Relaxed structures from a DFT study of interstitial H in amorphous In-Ga oxide (In:Ga = 1:5)

They can include metastable forms and reference structures, such as a clean host or a free molecule. Learned potentials proposed many of the starting structures, and made any amorphous part.

A periodic cell (Ga60HIn12O108, charge +1), relaxed in r2SCAN:
181
Lattice="13.0556 0 0 0 13.0556 0 0 0 13.0556" pbc="T T T"
O 0.055 6.947 0.026
O 1.587 11.554 0.02
In 7.824 7.743 0.162
O 9.377 11.712 0.251
O 11.494 5.057 0.383
O 11.312 8.997 0.411
Ga 0.267 4.735 0.601
Ga 11.303 7.016 0.555
O 9.496 6.566 0.696
O 0.148 2.826 0.754
In 1.975 7.595 0.75
Ga 4.478 9.206 0.786
O 5.753 3.258 0.934
O 4.558 0.554 0.96
Ga 4.111 2.322 1.041
O 2.084 5.421 0.967
O 7.083 5.828 1.079
Ga 5.466 5.057 1.178
O 8.527 9.329 1.337
O 9.108 3.658 1.384
O 3.845 10.857 1.359
O 6.576 12.05 1.355
O 12.459 11.144 1.571
O 10.214 0.645 1.7
Ga 1.87 10.907 1.72
Ga 8.629 5.378 1.867
O 3.745 8.043 2.006
O 1.157 9.169 2.016
Ga 12.28 9.312 2.051
Ga 4.901 12.205 2.116
In 8.507 12.048 2.191
O 0.055 0.604 2.273
O 3.026 2.984 2.327
O 11.782 7.381 2.343
Ga 11.589 12.567 2.533
Ga 0.108 2.462 2.609
Ga 2.636 4.803 2.638
O 0.457 4.439 2.701
O 4.495 5.465 2.688
In 9.411 2.215 2.87
O 6.556 7.822 2.89
Ga 7.882 9.024 3.05
Ga 4.887 7.23 3.221
O 10.249 11.385 3.21
O 2.058 11.825 3.275
O 8.145 0.698 3.549
O 11.438 2.727 3.5
O 9.285 5.826 3.526
O 7.592 10.739 3.613
Ga 10.554 7.189 3.663
O 7.581 3.683 3.823
O 1.532 6.771 3.773
O 4.803 11.832 3.906
Ga 0.912 0.111 3.968
O 9.494 8.655 3.953
O 12.254 9.46 3.967
O 1.286 1.952 4.101
Ga 0.217 5.606 4.136
O 4.775 1.99 4.279
Ga 3.044 2.539 4.368
O 12.199 12.75 4.445
O 2.72 4.423 4.496
In 1.105 8.655 4.462
Ga 10.572 10.103 4.511
Ga 6.139 3.002 4.808
Ga 6.218 10.963 4.772
Ga 8.591 4.785 4.89
O 11.711 6.412 4.882
Ga 3.212 11.508 4.894
O 4.253 7.112 5.023
O 2.855 9.645 5.017
Ga 11.694 3.339 5.198
Ga 7.982 0.443 5.332
O 5.964 9.297 5.356
O 9.884 3.663 5.553
O 0.118 4.357 5.584
Ga 3.762 5.434 5.603
O 1.964 12.725 5.569
O 5.426 4.571 5.701
Ga 4.304 8.804 5.849
O 7.381 2.095 6.05
O 6.925 12.164 5.988
Ga 11.281 12.721 6.013
O 9.665 0.612 6.099
O 10.611 11.001 6.129
O 2.736 2.585 6.433
O 8.053 5.634 6.4
Ga 11.808 7.362 6.522
O 0.4 8.143 6.467
O 10.331 8.488 6.456
O 4.239 11.447 6.553
O 11.591 2.242 6.674
H 6.766 8.477 6.688
Ga 1.46 3.868 6.77
Ga 9.688 2.33 6.852
Ga 6.452 5.169 7.141
O 2.563 5.358 7.084
Ga 1.359 12.37 7.235
O 12.664 12.932 7.273
O 5.124 1.149 7.359
O 6.959 7.874 7.448
Ga 5.676 12.459 7.371
In 8.982 7.218 7.6
O 4.349 8.873 7.683
Ga 10.412 10.046 7.744
O 11.013 6.282 7.766
O 1.858 10.733 7.816
Ga 3.469 1.717 7.885
Ga 6.898 1.945 7.9
Ga 12.688 1.633 8.005
O 6.275 3.621 8.181
O 0.659 3.16 8.33
Ga 3.688 10.536 8.274
O 7.294 0.221 8.439
O 1.95 0.646 8.441
O 8.856 2.499 8.446
In 0.825 9.021 8.371
O 5.475 5.974 8.455
O 11.91 9.481 8.674
O 10.177 11.754 8.738
Ga 2.324 6.006 8.839
Ga 5.523 7.879 8.776
O 9.264 8.993 8.806
O 2.345 7.8 8.937
O 5.1 11.617 8.914
O 11.581 1.219 9.367
O 8.966 5.853 9.353
Ga 8.618 12.533 9.441
O 4.042 2.492 9.474
Ga 5.009 4.239 9.453
O 0.58 5.712 9.468
Ga 10.857 5.837 9.53
O 3.341 4.921 9.912
O 6.434 9.159 9.881
O 11.389 4.134 10.019
Ga 0.218 3.903 10.093
O 3.264 10.17 10.125
Ga 11.35 12.487 10.065
In 10.073 2.466 10.176
Ga 8.236 9.403 10.225
Ga 1.312 0.501 10.256
O 4.496 7.542 10.339
Ga 5.96 10.905 10.348
O 7.797 11.236 10.424
O 0.137 12.156 10.358
Ga 11.711 8.998 10.474
Ga 7.809 5.262 10.632
Ga 2.865 8.416 10.717
O 0.502 8.7 10.655
O 9.623 0.368 10.761
O 6.29 4.183 10.823
O 11.462 7.11 10.766
O 0.567 2.09 10.93
O 2.915 0.196 11.079
Ga 4.038 1.651 11.119
Ga 0.367 6.769 11.171
O 11.161 10.598 11.271
O 7.195 6.779 11.395
O 5.775 1.272 11.56
O 8.8 3.941 11.596
O 2.209 6.901 11.662
O 0.722 4.659 11.768
Ga 5.426 7.082 11.787
O 8.991 8.872 11.772
In 3.261 11.311 11.906
O 5.351 11.563 11.935
In 2.871 4.854 11.979
O 10.746 2.358 12.267
In 7.011 2.819 12.344
O 11.761 0.125 12.421
O 3.442 2.845 12.409
Ga 12.558 1.791 12.46
In 12.699 11.33 12.5
O 3.081 9.136 12.571
Ga 9.808 0.417 12.791
O 4.605 5.772 12.768
Ga 6.257 13.027 12.849
Ga 10.166 3.959 12.937
O 5.862 8.506 12.932
O 7.954 1.035 12.973
Ga 9.776 9.977 13.021

A periodic cell (Ga60HIn12O108, charge +1), relaxed in HSE06:
181
Lattice="13.0556 0 0 0 13.0556 0 0 0 13.0556" pbc="T T T"
O 0.06 6.937 0.022
O 1.597 11.535 0.025
In 7.841 7.727 0.147
O 9.373 11.695 0.268
O 11.509 5.046 0.379
O 11.3 8.96 0.419
Ga 0.278 4.726 0.597
Ga 11.309 6.998 0.567
O 9.501 6.524 0.667
In 1.972 7.595 0.734
O 0.148 2.819 0.759
Ga 4.483 9.193 0.771
O 5.768 3.265 0.902
O 4.575 0.553 0.968
Ga 4.133 2.321 1.025
O 2.085 5.421 0.967
O 7.083 5.862 1.133
Ga 5.483 5.06 1.164
O 8.539 9.283 1.341
O 9.132 3.665 1.41
O 3.873 10.839 1.37
O 6.586 12.062 1.35
O 12.386 11.135 1.549
O 10.203 0.638 1.69
Ga 1.931 10.878 1.71
Ga 8.636 5.381 1.879
O 3.735 8.029 1.976
O 1.154 9.175 1.97
Ga 12.29 9.302 2.034
Ga 4.917 12.198 2.117
In 8.504 12.058 2.199
O 0.035 0.599 2.275
O 3.06 2.976 2.318
O 11.777 7.373 2.35
Ga 11.576 12.559 2.532
Ga 0.108 2.457 2.612
Ga 2.657 4.779 2.616
O 0.468 4.436 2.702
O 4.496 5.466 2.664
In 9.439 2.206 2.859
O 6.522 7.865 2.934
Ga 7.884 9.021 3.05
Ga 4.869 7.227 3.206
O 10.227 11.414 3.243
O 2.057 11.809 3.262
O 11.441 2.725 3.51
O 9.28 5.846 3.536
O 8.169 0.717 3.552
O 7.577 10.739 3.594
Ga 10.559 7.197 3.676
O 7.56 3.714 3.842
O 1.512 6.8 3.817
Ga 0.911 0.094 3.949
O 4.801 11.823 3.903
O 9.504 8.667 3.958
O 12.26 9.465 3.952
O 1.308 1.93 4.07
Ga 0.225 5.604 4.133
O 4.775 2.005 4.308
Ga 3.046 2.541 4.367
O 12.201 12.744 4.443
O 2.726 4.427 4.478
In 1.083 8.66 4.509
Ga 10.582 10.113 4.507
Ga 6.134 3.024 4.818
Ga 6.222 10.964 4.769
Ga 8.582 4.804 4.896
O 11.717 6.412 4.888
Ga 3.209 11.499 4.889
O 4.243 7.116 5.011
O 2.846 9.64 5.022
Ga 11.676 3.355 5.204
Ga 7.986 0.455 5.331
O 5.963 9.322 5.399
O 9.867 3.668 5.549
O 0.12 4.344 5.573
Ga 3.749 5.442 5.595
O 1.949 12.702 5.555
O 5.412 4.587 5.715
Ga 4.304 8.801 5.846
O 6.915 12.183 5.972
Ga 11.281 12.714 6.006
O 9.668 0.612 6.101
O 7.382 2.098 6.056
O 10.638 10.988 6.138
O 2.726 2.586 6.434
O 8.047 5.643 6.412
Ga 11.796 7.353 6.531
O 0.375 8.157 6.489
O 10.324 8.478 6.474
O 4.224 11.457 6.555
O 11.567 2.27 6.681
H 6.764 8.486 6.698
Ga 9.67 2.336 6.849
Ga 1.453 3.866 6.773
Ga 6.449 5.171 7.147
O 2.557 5.353 7.082
Ga 1.357 12.378 7.228
O 12.668 12.96 7.257
O 5.123 1.141 7.383
Ga 5.672 12.455 7.364
O 6.96 7.886 7.456
In 8.976 7.224 7.613
O 4.337 8.867 7.68
O 11.005 6.28 7.773
Ga 10.423 10.035 7.754
O 1.845 10.739 7.814
Ga 3.468 1.721 7.883
Ga 6.894 1.94 7.9
Ga 12.66 1.648 7.998
O 6.264 3.615 8.17
O 0.651 3.154 8.327
Ga 3.682 10.534 8.261
O 7.303 0.221 8.434
O 1.963 0.638 8.44
In 0.827 9.028 8.379
O 8.861 2.498 8.455
O 5.496 5.978 8.47
O 11.914 9.473 8.694
Ga 2.328 6.002 8.84
Ga 5.523 7.887 8.776
O 9.251 9.003 8.799
O 10.184 11.746 8.754
O 2.334 7.793 8.932
O 5.111 11.591 8.898
O 11.574 1.223 9.366
O 8.97 5.864 9.367
Ga 8.623 12.532 9.437
O 4.029 2.501 9.472
Ga 5.017 4.241 9.451
O 0.595 5.7 9.48
Ga 10.859 5.842 9.534
O 3.358 4.932 9.915
O 6.439 9.157 9.894
O 11.39 4.137 10.015
Ga 0.215 3.902 10.097
O 3.241 10.173 10.11
Ga 11.349 12.497 10.068
Ga 1.307 0.513 10.246
In 10.08 2.469 10.177
Ga 8.24 9.412 10.225
O 4.497 7.56 10.34
Ga 5.963 10.904 10.343
O 7.794 11.24 10.413
O 0.128 12.179 10.369
Ga 11.742 8.999 10.496
Ga 7.816 5.256 10.636
Ga 2.858 8.417 10.708
O 0.526 8.688 10.651
O 9.63 0.365 10.758
O 6.309 4.163 10.803
O 11.482 7.112 10.756
O 0.554 2.091 10.926
O 2.9 0.204 11.082
Ga 4.026 1.655 11.112
Ga 0.376 6.763 11.172
O 11.195 10.586 11.303
O 7.191 6.756 11.413
O 5.755 1.268 11.56
O 8.793 3.939 11.61
O 2.217 6.902 11.669
O 0.742 4.648 11.77
Ga 5.426 7.088 11.782
O 8.984 8.883 11.773
In 3.247 11.309 11.875
O 5.333 11.564 11.92
In 2.879 4.859 11.976
O 10.743 2.377 12.257
In 7.006 2.801 12.315
O 11.749 0.143 12.421
O 3.449 2.85 12.405
Ga 12.544 1.807 12.457
In 12.704 11.372 12.52
O 3.091 9.145 12.557
O 4.622 5.756 12.748
Ga 9.793 0.395 12.785
Ga 6.243 13.023 12.844
O 7.945 1.025 12.937
Ga 10.161 3.969 12.944
O 5.872 8.487 12.94
Ga 9.785 9.961 13.034

A periodic cell (Ga60HIn12O108, charge -1), relaxed in r2SCAN:
181
Lattice="13.0556 0 0 0 13.0556 0 0 0 13.0556" pbc="T T T"
In 7.918 7.706 0.099
Ga 9.685 10.121 0.131
O 7.909 1.101 0.214
Ga 11.321 6.865 0.176
O 11.449 9.549 0.191
O 9.183 11.829 0.216
O 11.68 4.995 0.252
O 9.515 6.325 0.44
Ga 0.415 4.568 0.573
In 1.978 7.698 0.655
O 0.177 2.734 0.808
O 5.848 3.413 0.931
O 2.075 5.499 0.943
Ga 4.673 9.195 0.881
O 4.592 0.659 1.003
Ga 4.211 2.454 1.096
Ga 5.534 5.208 1.127
O 3.876 10.876 1.234
O 9.175 3.706 1.365
O 7.076 6.118 1.426
O 8.613 9.2 1.362
O 6.535 12.028 1.405
O 10.203 0.715 1.793
Ga 1.534 11.011 1.752
O 12.652 11.229 1.76
Ga 8.673 5.394 1.853
O 3.622 8.079 1.91
Ga 12.232 9.356 1.949
O 11.471 7.577 1.963
O 1.096 9.161 2.076
Ga 4.823 12.217 2.095
In 8.464 12.299 2.206
O 3.079 3.11 2.34
O 0.088 0.663 2.361
Ga 11.613 12.636 2.525
O 4.52 5.593 2.612
O 6.101 8.516 2.558
Ga 0.139 2.503 2.703
O 0.5 4.43 2.726
Ga 2.688 4.936 2.653
In 9.43 2.333 2.925
Ga 7.759 9.168 3.022
O 10.254 11.352 2.951
Ga 4.772 7.374 3.152
O 2.093 11.88 3.259
O 9.319 5.937 3.484
Ga 10.578 7.348 3.539
O 8.115 0.839 3.6
O 11.465 2.767 3.622
O 7.677 10.891 3.634
O 1.493 6.801 3.714
O 7.662 3.764 3.8
O 12.057 9.286 3.897
O 4.782 11.881 3.894
Ga 0.934 0.141 4.029
O 9.342 8.68 3.974
O 1.363 1.982 4.151
Ga 0.278 5.579 4.185
O 4.801 2.077 4.292
Ga 10.439 10.175 4.348
Ga 3.084 2.678 4.41
In 1.086 8.694 4.402
O 2.812 4.555 4.52
O 12.188 12.72 4.453
O 11.727 6.491 4.749
Ga 6.228 11.044 4.744
Ga 6.179 3.106 4.776
Ga 8.559 4.968 4.884
O 4.199 7.222 4.899
Ga 3.219 11.509 4.913
O 2.847 9.659 5.065
O 5.998 9.348 5.217
Ga 11.646 3.443 5.313
Ga 7.994 0.522 5.376
O 9.839 3.827 5.571
O 0.119 4.397 5.65
O 5.529 4.644 5.62
O 1.931 12.681 5.61
Ga 3.86 5.569 5.726
Ga 4.399 8.832 5.843
O 10.383 11.082 5.941
O 6.927 12.24 5.974
Ga 11.231 12.73 6.001
O 9.705 0.77 6.058
O 7.394 2.192 6.064
O 7.956 5.812 6.371
Ga 11.764 7.364 6.446
O 0.314 8.245 6.419
O 2.721 2.684 6.528
O 4.287 11.489 6.543
O 10.283 8.508 6.585
Ga 9.574 2.485 6.858
O 11.477 2.501 6.893
Ga 1.43 3.949 6.932
O 2.4 5.495 7.043
O 12.653 0.026 7.214
Ga 6.34 5.312 7.233
Ga 1.314 12.359 7.289
O 5.089 1.197 7.367
O 4.74 6.379 7.41
Ga 5.71 12.525 7.38
H 7.423 8.253 7.63
Ga 10.426 10.111 7.596
O 4.57 8.963 7.689
O 11.095 6.299 7.758
In 8.99 7.117 7.795
Ga 3.423 1.694 7.911
Ga 6.852 2.048 7.893
O 1.934 10.748 7.859
O 6.007 3.674 8.121
Ga 12.522 1.691 8.153
O 12.135 10.498 8.198
In 0.69 9.125 8.323
Ga 3.762 10.565 8.264
O 7.278 0.32 8.401
O 8.726 2.655 8.444
O 1.997 0.579 8.504
O 0.648 3.139 8.457
Ga 3.195 6.332 8.535
O 9.938 11.799 8.525
Ga 5.869 7.889 8.64
O 6.822 6.203 8.856
O 2.27 7.859 8.946
O 5.171 11.649 8.908
O 9.758 8.962 9.152
O 11.441 0.927 9.392
Ga 11.647 11.94 9.45
O 9.295 5.812 9.463
Ga 8.602 12.675 9.472
O 3.94 2.335 9.608
Ga 4.972 3.897 9.621
Ga 11.162 5.743 9.573
O 0.041 5.758 9.7
O 3.493 4.972 9.783
O 6.582 9.155 9.905
O 11.393 3.917 10.067
O 4.625 7.446 10.105
O 3.454 10.185 10.149
In 10.004 2.407 10.186
Ga 0.214 3.867 10.212
O 12.97 8.684 10.245
Ga 8.361 9.55 10.224
Ga 1.367 0.448 10.319
O 0.273 12.063 10.339
Ga 7.774 5.308 10.364
Ga 5.97 10.91 10.361
O 7.809 11.298 10.391
Ga 3.082 8.419 10.628
Ga 11.102 8.889 10.633
O 6.342 4.087 10.808
O 9.123 0.678 10.884
O 11.084 10.759 10.9
O 0.488 1.959 10.973
Ga 0.327 7.009 11.047
O 11.186 7.064 11.194
O 2.905 0.137 11.271
Ga 4.05 1.552 11.298
O 8.804 3.94 11.547
O 7.273 6.651 11.502
O 2.178 6.982 11.489
O 5.832 1.274 11.607
Ga 5.533 7.164 11.656
O 0.96 4.463 11.801
O 9.146 8.99 11.786
In 2.962 4.966 11.895
O 5.41 11.607 11.94
In 3.321 11.221 12.056
In 12.568 11.267 12.34
O 10.726 2.327 12.359
In 7.112 2.824 12.353
O 3.567 2.937 12.432
Ga 12.513 1.698 12.528
O 3.28 9.04 12.496
O 11.707 0.059 12.664
O 4.67 5.896 12.693
Ga 9.762 0.514 12.78
O 5.97 8.574 12.793
Ga 10.175 4.035 12.856
O 0.08 7.246 12.92
Ga 6.299 13.048 12.915
O 1.476 11.294 12.986

A periodic cell (Ga60HIn12O108, charge -1), relaxed in HSE06:
181
Lattice="13.0556 0 0 0 13.0556 0 0 0 13.0556" pbc="T T T"
In 7.904 7.712 0.122
Ga 9.683 10.109 0.141
O 7.905 1.106 0.175
O 11.67 5.001 0.234
Ga 11.319 6.874 0.182
O 11.449 9.557 0.209
O 9.19 11.82 0.234
O 9.52 6.364 0.47
Ga 0.404 4.568 0.565
In 1.968 7.689 0.667
O 0.156 2.74 0.81
Ga 4.606 9.206 0.82
O 5.84 3.396 0.907
O 2.057 5.503 0.949
O 4.589 0.654 0.999
Ga 4.207 2.443 1.075
Ga 5.531 5.186 1.118
O 3.878 10.888 1.21
O 9.211 3.715 1.386
O 7.086 6.065 1.372
O 8.617 9.195 1.376
O 6.542 12.056 1.406
Ga 1.535 11.017 1.74
O 10.2 0.704 1.787
O 12.657 11.234 1.754
Ga 8.685 5.398 1.852
O 3.652 8.075 1.899
O 11.489 7.581 1.979
O 1.111 9.167 2.046
Ga 12.253 9.356 1.951
Ga 4.828 12.212 2.086
In 8.472 12.278 2.215
O 3.09 3.102 2.329
O 0.082 0.67 2.359
Ga 11.614 12.637 2.523
Ga 2.699 4.915 2.635
O 4.518 5.586 2.594
O 6.199 8.399 2.625
Ga 0.131 2.506 2.704
O 0.494 4.43 2.729
In 9.441 2.316 2.908
O 10.263 11.357 2.972
Ga 4.798 7.358 3.147
Ga 7.798 9.144 3.054
O 2.093 11.876 3.249
O 9.303 5.941 3.493
Ga 10.582 7.327 3.537
O 8.144 0.831 3.598
O 11.455 2.766 3.622
O 7.67 10.877 3.626
O 1.476 6.822 3.737
O 7.657 3.758 3.815
O 12.116 9.323 3.899
O 4.777 11.861 3.882
Ga 0.938 0.137 4.016
O 9.397 8.687 3.984
O 1.371 1.974 4.135
Ga 0.285 5.578 4.185
O 4.794 2.087 4.309
Ga 3.08 2.68 4.405
In 1.085 8.696 4.434
Ga 10.49 10.179 4.357
O 12.192 12.736 4.447
O 2.811 4.556 4.504
Ga 6.229 11.044 4.739
Ga 6.174 3.111 4.785
O 11.734 6.498 4.755
Ga 8.551 4.96 4.892
O 4.2 7.219 4.891
Ga 3.22 11.5 4.911
O 2.843 9.655 5.077
O 5.991 9.365 5.244
Ga 11.636 3.442 5.308
Ga 7.995 0.526 5.371
O 9.838 3.832 5.587
O 0.112 4.388 5.64
O 5.517 4.643 5.628
O 1.927 12.665 5.599
Ga 3.852 5.57 5.717
Ga 4.401 8.821 5.844
O 10.422 11.082 5.948
O 6.912 12.256 5.958
Ga 11.241 12.739 5.994
O 9.702 0.761 6.06
O 7.389 2.184 6.064
O 7.949 5.804 6.377
O 0.312 8.245 6.442
O 2.706 2.682 6.531
Ga 11.766 7.363 6.456
O 4.279 11.493 6.548
O 10.307 8.52 6.602
Ga 9.579 2.476 6.856
O 11.478 2.486 6.874
Ga 1.414 3.94 6.929
O 2.384 5.481 7.032
O 12.663 0.03 7.203
Ga 6.33 5.323 7.232
Ga 1.323 12.365 7.283
O 5.087 1.194 7.389
O 4.714 6.368 7.403
Ga 5.704 12.524 7.377
H 7.51 8.261 7.642
Ga 10.447 10.118 7.606
O 4.577 8.953 7.694
O 11.083 6.306 7.766
In 8.997 7.127 7.782
Ga 3.421 1.703 7.912
Ga 6.857 2.042 7.89
O 1.937 10.753 7.855
Ga 12.518 1.687 8.141
O 6.03 3.677 8.125
O 12.148 10.503 8.22
In 0.7 9.136 8.326
Ga 3.764 10.557 8.263
O 7.277 0.314 8.399
O 8.739 2.629 8.443
O 1.994 0.587 8.5
O 0.627 3.143 8.455
Ga 3.171 6.319 8.516
O 9.95 11.795 8.536
Ga 5.837 7.886 8.687
O 6.774 6.216 8.864
O 2.269 7.849 8.942
O 5.175 11.631 8.901
O 9.782 8.98 9.17
O 11.447 0.929 9.383
O 9.272 5.828 9.456
Ga 11.652 11.939 9.464
Ga 8.607 12.673 9.461
O 3.94 2.361 9.599
Ga 4.984 3.915 9.611
Ga 11.14 5.75 9.58
O 0.017 5.751 9.719
O 3.51 4.993 9.784
O 6.593 9.17 9.886
O 11.37 3.921 10.07
O 4.62 7.471 10.145
O 3.414 10.184 10.144
In 10.01 2.395 10.183
Ga 0.188 3.867 10.216
O 12.98 8.671 10.229
Ga 8.372 9.546 10.227
Ga 1.355 0.461 10.315
Ga 7.766 5.33 10.374
Ga 5.991 10.924 10.355
O 7.821 11.296 10.383
O 0.267 12.08 10.353
Ga 3.062 8.416 10.625
Ga 11.123 8.897 10.618
O 6.349 4.096 10.803
O 9.141 0.668 10.87
O 11.108 10.752 10.917
O 0.472 1.963 10.976
Ga 0.319 7.008 11.051
O 11.181 7.082 11.194
O 2.9 0.156 11.253
Ga 4.042 1.569 11.282
O 7.267 6.67 11.511
O 2.168 6.98 11.493
O 5.816 1.283 11.607
O 8.797 3.945 11.564
Ga 5.525 7.15 11.683
O 0.962 4.453 11.799
O 9.116 8.998 11.804
In 2.95 4.969 11.883
O 5.398 11.612 11.925
In 3.304 11.241 12.023
In 7.105 2.824 12.335
O 10.721 2.32 12.351
O 3.555 2.942 12.422
In 12.565 11.278 12.36
Ga 12.504 1.697 12.532
O 3.234 9.051 12.49
O 11.701 0.061 12.665
O 4.659 5.871 12.689
Ga 9.752 0.501 12.773
O 5.948 8.561 12.82
Ga 6.286 0.004 12.914
Ga 10.177 4.018 12.856
O 0.076 7.243 12.919
O 1.477 11.319 12.979

A periodic cell (Ga60In12O108), relaxed in r2SCAN:
180
Lattice="13.0556 0 0 0 13.0556 0 0 0 13.0556" pbc="T T T"
In 7.919 7.7 0.066
Ga 9.671 10.107 0.126
O 7.904 1.062 0.249
Ga 11.32 6.856 0.176
O 11.427 9.51 0.183
O 9.167 11.808 0.226
O 11.693 4.989 0.292
O 9.515 6.34 0.409
Ga 0.425 4.548 0.607
In 1.962 7.681 0.673
O 0.179 2.712 0.819
Ga 4.653 9.176 0.874
O 4.591 0.627 1.029
O 5.834 3.373 0.978
O 2.081 5.495 0.966
Ga 4.194 2.416 1.124
Ga 5.532 5.167 1.171
O 3.872 10.852 1.244
O 7.092 6.072 1.338
O 9.217 3.686 1.414
O 8.6 9.179 1.354
O 6.53 11.988 1.429
O 10.2 0.693 1.797
Ga 8.695 5.391 1.818
Ga 1.526 11.003 1.753
O 12.645 11.196 1.76
O 3.636 8.045 1.914
Ga 12.227 9.333 1.944
O 11.491 7.55 1.969
O 1.095 9.145 2.074
Ga 4.819 12.183 2.117
In 8.454 12.284 2.223
O 0.096 0.63 2.349
O 3.067 3.094 2.362
Ga 11.61 12.613 2.51
O 6.12 8.466 2.627
Ga 0.159 2.475 2.701
O 0.51 4.419 2.735
Ga 2.686 4.919 2.676
O 4.528 5.569 2.65
O 10.247 11.328 2.935
In 9.448 2.303 2.962
Ga 7.776 9.144 3.025
Ga 4.765 7.35 3.183
O 2.1 11.88 3.251
O 9.347 5.921 3.444
Ga 10.595 7.334 3.545
O 8.12 0.827 3.622
O 11.498 2.714 3.602
O 1.484 6.802 3.738
O 7.683 10.861 3.667
O 7.619 3.772 3.779
O 12.052 9.266 3.9
O 4.791 11.85 3.917
Ga 0.917 0.124 4.019
O 9.354 8.659 3.977
O 1.351 1.968 4.16
Ga 0.278 5.567 4.197
O 4.794 2.107 4.344
Ga 10.434 10.165 4.333
Ga 3.067 2.673 4.441
In 1.066 8.696 4.411
O 12.168 12.699 4.446
O 2.798 4.554 4.545
Ga 6.165 3.156 4.805
Ga 8.6 4.927 4.825
O 11.722 6.474 4.775
Ga 6.244 11.036 4.782
O 4.18 7.222 4.94
Ga 3.212 11.539 4.918
O 2.818 9.691 5.063
Ga 11.672 3.379 5.289
Ga 7.975 0.546 5.4
O 5.989 9.37 5.354
O 9.85 3.731 5.477
O 1.905 12.694 5.597
O 0.106 4.378 5.651
O 5.518 4.709 5.653
Ga 3.818 5.57 5.772
Ga 4.338 8.859 5.83
O 10.372 11.042 5.942
O 6.898 12.273 6
Ga 11.213 12.698 5.996
O 9.698 0.747 6.076
O 7.413 2.237 6.082
O 8.068 5.775 6.311
O 0.305 8.243 6.439
O 2.695 2.686 6.545
Ga 11.773 7.34 6.466
O 10.248 8.446 6.612
O 4.23 11.607 6.582
Ga 9.584 2.475 6.849
O 11.484 2.501 6.903
Ga 1.385 3.927 6.95
O 2.338 5.484 7.064
O 12.632 0.003 7.215
Ga 6.386 5.506 7.161
Ga 1.306 12.384 7.276
O 5.122 1.338 7.375
Ga 5.683 12.634 7.393
O 4.673 6.362 7.523
Ga 10.384 10.086 7.598
O 4.416 9.037 7.678
O 11.142 6.281 7.825
In 9.09 7.014 7.799
Ga 3.425 1.725 7.933
Ga 6.891 2.159 7.918
O 1.883 10.771 7.872
Ga 12.517 1.665 8.154
O 6.186 3.897 8.198
O 12.088 10.454 8.21
O 7.036 6.955 8.279
In 0.675 9.128 8.342
Ga 3.706 10.675 8.279
O 7.26 0.392 8.424
O 2.007 0.586 8.507
O 8.78 2.649 8.458
O 0.63 3.116 8.485
O 9.909 11.785 8.526
Ga 3.094 6.279 8.578
Ga 5.617 8.029 8.667
O 5.091 11.788 8.934
O 2.231 7.834 9.004
O 9.66 8.926 9.121
O 11.451 0.894 9.4
O 9.243 5.633 9.437
Ga 11.628 11.908 9.446
Ga 8.586 12.697 9.465
O 4.011 2.366 9.612
Ga 5.023 3.94 9.628
Ga 11.161 5.707 9.636
O 0.058 5.714 9.732
O 3.509 4.965 9.833
O 6.518 9.294 9.754
In 10.048 2.356 10.194
O 11.393 3.9 10.158
O 4.618 7.443 10.158
O 12.928 8.651 10.246
Ga 8.293 9.567 10.209
O 3.435 10.191 10.153
Ga 1.362 0.415 10.32
Ga 0.22 3.827 10.257
Ga 5.948 11.018 10.334
O 0.264 12.029 10.329
O 7.794 11.335 10.41
Ga 7.952 5.189 10.621
Ga 11.05 8.857 10.613
Ga 3.064 8.426 10.661
O 9.12 0.671 10.901
O 6.39 4.119 10.853
O 11.061 10.722 10.888
O 0.492 1.923 10.993
Ga 0.354 6.995 11.038
O 11.114 7.025 11.157
O 2.915 0.134 11.255
Ga 4.058 1.55 11.296
O 7.291 6.718 11.355
O 2.191 6.963 11.523
O 5.834 1.255 11.63
O 8.83 3.887 11.687
Ga 5.531 7.109 11.691
O 0.968 4.431 11.838
O 9.104 9.001 11.76
In 2.961 4.935 11.934
O 5.401 11.597 11.961
In 3.316 11.225 12.067
In 12.565 11.213 12.321
O 10.756 2.262 12.379
In 7.092 2.776 12.421
O 3.57 2.911 12.455
O 3.265 9.038 12.509
Ga 12.543 1.63 12.56
O 11.715 0.002 12.682
O 4.692 5.837 12.71
Ga 9.766 0.479 12.798
O 5.963 8.534 12.802
Ga 10.257 3.941 12.937
O 0.061 7.245 12.891
Ga 6.292 13.019 12.945
O 1.468 11.291 12.986
